Relaxed surfaces of ScIn2Se4 (R-3m)

Miller indices refer to the conventional cell with roughly a = 4.1 Å, c = 41.8 Å. A slab's termination, or an adsorbate's site, needn't be the most stable one. Unless it was free, the lattice is the bulk crystal's, which may come from another functional.

A (0001) slab with ScSe2 beyond the crystal's formula (4 In, 3 Sc and 10 Se atoms), relaxed in r2SCAN+rVV10:
17
Lattice="4.036 0 0 -2.018 3.4953 0 0 0 44.9236" pbc="T T F"
Se 0 0 7.501
Sc 0 2.33 8.742
Se 2.018 1.165 10.335
In 2.018 1.165 12.839
Se 0 2.33 14.074
Se 2.018 1.165 17.191
In 0 2.33 18.41
Se 0 2.33 21.024
Sc 2.018 1.165 22.462
Se 0 0 23.899
In 0 0 26.514
Se 2.018 1.165 27.733
Se 0 0 30.85
In 2.018 1.165 32.085
Se 2.018 1.165 34.588
Sc 0 0 36.182
Se 0 2.33 37.423

A (0001) slab with In4Se6 beyond the crystal's formula (8 In, 2 Sc and 14 Se atoms), relaxed in r2SCAN+rVV10:
24
Lattice="4.036 0 0 0 6.9906 0 0 0 39.1854" pbc="T T F"
Se 0 1.73 8.054
In 2.018 3.006 9.438
In 0 0.147 10.149
Se 0 4.587 10.396
Se 2.018 1.201 11.452
Se 2.018 3.527 14.317
Se 0 6.974 14.342
In 2.018 1.183 15.523
In 0 4.658 15.562
Se 2.018 1.171 18.145
Se 0 4.655 18.166
Sc 0 0.014 19.582
Sc 2.018 3.481 19.603
Se 0 2.324 21.041
Se 2.018 5.831 21.02
In 2.018 5.828 23.623
In 0 2.312 23.662
Se 2.018 3.512 24.843
Se 0 6.959 24.868
Se 0 2.294 27.733
Se 2.018 5.899 28.79
In 2.018 3.349 29.037
In 0 0.489 29.748
Se 2.018 1.766 31.131

A (0001) slab (2 In, 1 Sc and 4 Se atoms), relaxed in RPBE:
7
Lattice="4.036 0 0 -2.018 3.4953 0 0 0 25.6252" pbc="T T F"
Se 0 0 7.332
In 2.018 1.165 8.637
Se 2.018 1.165 11.331
Sc 0 0 12.813
Se 0 2.33 14.294
In 0 2.33 16.988
Se 0 0 18.293

A (0001) slab with O added as an adsorbate (6 In, 1 O, 3 Sc and 12 Se atoms), relaxed in RPBE with the first 15 atoms held:
22
Lattice="0 6.9906 0 -6.0541 3.4953 0 0 0 25.6252" pbc="T T F"
Se 0 0 6.082
Se -2.018 3.495 6.082
Se -4.036 6.991 6.082
In -2.018 1.165 7.387
In -4.036 4.66 7.387
In 0 4.66 7.387
Se -2.018 1.165 10.081
Se -4.036 4.66 10.081
Se 0 4.66 10.081
Sc 0 0 11.563
Sc -2.018 3.495 11.563
Sc -4.036 6.991 11.563
Se -4.036 2.33 13.044
Se 0 2.33 13.044
Se -2.018 5.826 13.044
In 0 1.94 15.97
In -4.374 2.525 15.97
In -1.68 6.02 15.97
Se -2.018 3.495 16.774
Se -4.036 6.991 16.774
Se 0 0 18.022
O 0 0 19.694

A (0001) slab with O added as an adsorbate (6 In, 1 O, 3 Sc and 12 Se atoms), relaxed in RPBE with the first 15 atoms held:
22
Lattice="0 6.9906 0 -6.0541 3.4953 0 0 0 25.6252" pbc="T T F"
Se 0 0 6.082
Se -2.018 3.495 6.082
Se -4.036 6.991 6.082
In -2.018 1.165 7.387
In -4.036 4.66 7.387
In 0 4.66 7.387
Se -2.018 1.165 10.081
Se -4.036 4.66 10.081
Se 0 4.66 10.081
Sc 0 0 11.563
Sc -2.018 3.495 11.563
Sc -4.036 6.991 11.563
Se -4.036 2.33 13.044
Se 0 2.33 13.044
Se -2.018 5.826 13.044
O -2.009 1.16 15.224
In -3.754 2.167 15.956
In -0.265 2.168 15.954
In -2.01 6.136 15.954
Se -5.804 3.351 17.172
Se -2.009 3.769 17.174
Se -4.269 6.846 17.174

A (0001) slab (6 In, 3 Sc and 12 Se atoms), relaxed in RPBE with the first 15 atoms held:
21
Lattice="0 6.9906 0 -6.0541 3.4953 0 0 0 25.6252" pbc="T T F"
Se 0 0 6.082
Se -2.018 3.495 6.082
Se -4.036 6.991 6.082
In -2.018 1.165 7.387
In -4.036 4.66 7.387
In 0 4.66 7.387
Se -2.018 1.165 10.081
Se -4.036 4.66 10.081
Se 0 4.66 10.081
Sc 0 0 11.563
Sc -2.018 3.495 11.563
Sc -4.036 6.991 11.563
Se -4.036 2.33 13.044
Se 0 2.33 13.044
Se -2.018 5.826 13.044
In -4.036 2.33 15.742
In 0 2.33 15.742
In -2.018 5.826 15.742
Se 0 0 17.049
Se -2.018 3.495 17.046
Se -4.036 6.991 17.046

A (0001) slab with CO added as an adsorbate (1 C, 6 In, 1 O, 3 Sc and 12 Se atoms), relaxed in RPBE with the first 15 atoms held:
23
Lattice="0 6.9906 0 -6.0541 3.4953 0 0 0 25.6252" pbc="T T F"
Se 0 0 6.082
Se -2.018 3.495 6.082
Se -4.036 6.991 6.082
In -2.018 1.165 7.387
In -4.036 4.66 7.387
In 0 4.66 7.387
Se -2.018 1.165 10.081
Se -4.036 4.66 10.081
Se 0 4.66 10.081
Sc 0 0 11.563
Sc -2.018 3.495 11.563
Sc -4.036 6.991 11.563
Se -4.036 2.33 13.044
Se 0 2.33 13.044
Se -2.018 5.826 13.044
In -0.003 2.332 15.739
In -2.022 5.826 15.738
In -4.04 9.321 15.738
Se -2.023 3.497 17.042
Se -4.038 6.991 17.043
Se -0.004 6.991 17.042
C -0.232 4.751 21.268
O -0.566 5.301 22.209

A (0001) slab with N added as an adsorbate (6 In, 1 N, 3 Sc and 12 Se atoms), relaxed in RPBE with the first 15 atoms held:
22
Lattice="0 6.9906 0 -6.0541 3.4953 0 0 0 25.6252" pbc="T T F"
Se 0 0 6.082
Se -2.018 3.495 6.082
Se -4.036 6.991 6.082
In -2.018 1.165 7.387
In -4.036 4.66 7.387
In 0 4.66 7.387
Se -2.018 1.165 10.081
Se -4.036 4.66 10.081
Se 0 4.66 10.081
Sc 0 0 11.563
Sc -2.018 3.495 11.563
Sc -4.036 6.991 11.563
Se -4.036 2.33 13.044
Se 0 2.33 13.044
Se -2.018 5.826 13.044
In -3.663 2.637 15.894
In -2.097 5.349 15.894
In -0.329 2.52 16.401
Se -0.019 6.828 16.83
Se -3.904 7.089 16.83
N -1.147 2.993 18.447
Se -2.632 3.85 18.557

A (0001) slab with N added as an adsorbate (6 In, 1 N, 3 Sc and 12 Se atoms), relaxed in RPBE with the first 15 atoms held:
22
Lattice="0 6.9906 0 -6.0541 3.4953 0 0 0 25.6252" pbc="T T F"
Se 0 0 6.082
Se -2.018 3.495 6.082
Se -4.036 6.991 6.082
In -2.018 1.165 7.387
In -4.036 4.66 7.387
In 0 4.66 7.387
Se -2.018 1.165 10.081
Se -4.036 4.66 10.081
Se 0 4.66 10.081
Sc 0 0 11.563
Sc -2.018 3.495 11.563
Sc -4.036 6.991 11.563
Se -4.036 2.33 13.044
Se 0 2.33 13.044
Se -2.018 5.826 13.044
N -2.016 1.164 15.531
In -3.719 2.147 16.385
In -0.314 2.147 16.387
In -2.017 6.189 16.387
Se -5.742 3.315 17.593
Se -2.017 3.853 17.592
Se -4.346 6.811 17.592

A (0001) slab with H added as an adsorbate (1 H, 6 In, 3 Sc and 12 Se atoms), relaxed in RPBE with the first 15 atoms held:
22
Lattice="0 6.9906 0 -6.0541 3.4953 0 0 0 25.6252" pbc="T T F"
Se 0 0 6.082
Se -2.018 3.495 6.082
Se -4.036 6.991 6.082
In -2.018 1.165 7.387
In -4.036 4.66 7.387
In 0 4.66 7.387
Se -2.018 1.165 10.081
Se -4.036 4.66 10.081
Se 0 4.66 10.081
Sc 0 0 11.563
Sc -2.018 3.495 11.563
Sc -4.036 6.991 11.563
Se -4.036 2.33 13.044
Se 0 2.33 13.044
Se -2.018 5.826 13.044
H -1.987 1.147 15.084
In -0.374 2.212 15.732
In -2.103 6.209 15.732
In -4.041 2.333 15.766
Se -2.15 3.755 16.947
Se -4.326 6.975 16.947
Se -6.021 3.476 17.156

A (0001) slab with H added as an adsorbate (1 H, 6 In, 3 Sc and 12 Se atoms), relaxed in RPBE with the first 15 atoms held:
22
Lattice="0 6.9906 0 -6.0541 3.4953 0 0 0 25.6252" pbc="T T F"
Se 0 0 6.082
Se -2.018 3.495 6.082
Se -4.036 6.991 6.082
In -2.018 1.165 7.387
In -4.036 4.66 7.387
In 0 4.66 7.387
Se -2.018 1.165 10.081
Se -4.036 4.66 10.081
Se 0 4.66 10.081
Sc 0 0 11.563
Sc -2.018 3.495 11.563
Sc -4.036 6.991 11.563
Se -4.036 2.33 13.044
Se 0 2.33 13.044
Se -2.018 5.826 13.044
In -0.22 1.671 15.94
In -4.705 9.484 15.927
Se -2.321 3.089 17.217
Se -4.531 6.941 17.174
In -2.439 5.586 17.843
Se -0.723 6.684 19.423
H -6.012 8.91 19.499

A (0001) slab with OH added as an adsorbate (1 H, 6 In, 1 O, 3 Sc and 12 Se atoms), relaxed in RPBE with the first 15 atoms held:
23
Lattice="0 6.9906 0 -6.0541 3.4953 0 0 0 25.6252" pbc="T T F"
Se 0 0 6.082
Se -2.018 3.495 6.082
Se -4.036 6.991 6.082
In -2.018 1.165 7.387
In -4.036 4.66 7.387
In 0 4.66 7.387
Se -2.018 1.165 10.081
Se -4.036 4.66 10.081
Se 0 4.66 10.081
Sc 0 0 11.563
Sc -2.018 3.495 11.563
Sc -4.036 6.991 11.563
Se -4.036 2.33 13.044
Se 0 2.33 13.044
Se -2.018 5.826 13.044
In -2.021 5.822 15.715
In -4.033 9.318 15.715
Se -2.221 3.61 17.152
Se 0 6.718 17.172
Se -3.833 7.106 17.152
In 0 2.295 17.787
O 0 2.114 19.815
H 0 2.978 20.26

A (0001) slab with OH added as an adsorbate (1 H, 6 In, 1 O, 3 Sc and 12 Se atoms), relaxed in RPBE with the first 15 atoms held:
23
Lattice="0 6.9906 0 -6.0541 3.4953 0 0 0 25.6252" pbc="T T F"
Se 0 0 6.082
Se -2.018 3.495 6.082
Se -4.036 6.991 6.082
In -2.018 1.165 7.387
In -4.036 4.66 7.387
In 0 4.66 7.387
Se -2.018 1.165 10.081
Se -4.036 4.66 10.081
Se 0 4.66 10.081
Sc 0 0 11.563
Sc -2.018 3.495 11.563
Sc -4.036 6.991 11.563
Se -4.036 2.33 13.044
Se 0 2.33 13.044
Se -2.018 5.826 13.044
O -2.018 1.165 15.313
In -3.98 2.298 15.755
In -0.056 2.298 15.755
In -2.018 5.89 15.755
H -2.018 1.165 16.293
Se -5.925 3.421 17.106
Se -2.018 3.645 17.106
Se -4.165 6.916 17.106

A (0001) slab with OH added as an adsorbate (1 H, 6 In, 1 O, 3 Sc and 12 Se atoms), relaxed in RPBE with the first 15 atoms held:
23
Lattice="0 6.9906 0 -6.0541 3.4953 0 0 0 25.6252" pbc="T T F"
Se 0 0 6.082
Se -2.018 3.495 6.082
Se -4.036 6.991 6.082
In -2.018 1.165 7.387
In -4.036 4.66 7.387
In 0 4.66 7.387
Se -2.018 1.165 10.081
Se -4.036 4.66 10.081
Se 0 4.66 10.081
Sc 0 0 11.563
Sc -2.018 3.495 11.563
Sc -4.036 6.991 11.563
Se -4.036 2.33 13.044
Se 0 2.33 13.044
Se -2.018 5.826 13.044
H -2.026 1.175 14.114
O -2.029 1.179 15.091
In -3.899 2.261 15.836
In -0.157 2.262 15.832
In -2.028 6.009 15.834
Se -5.929 3.433 17.121
Se -2.028 3.667 17.122
Se -4.181 6.927 17.121
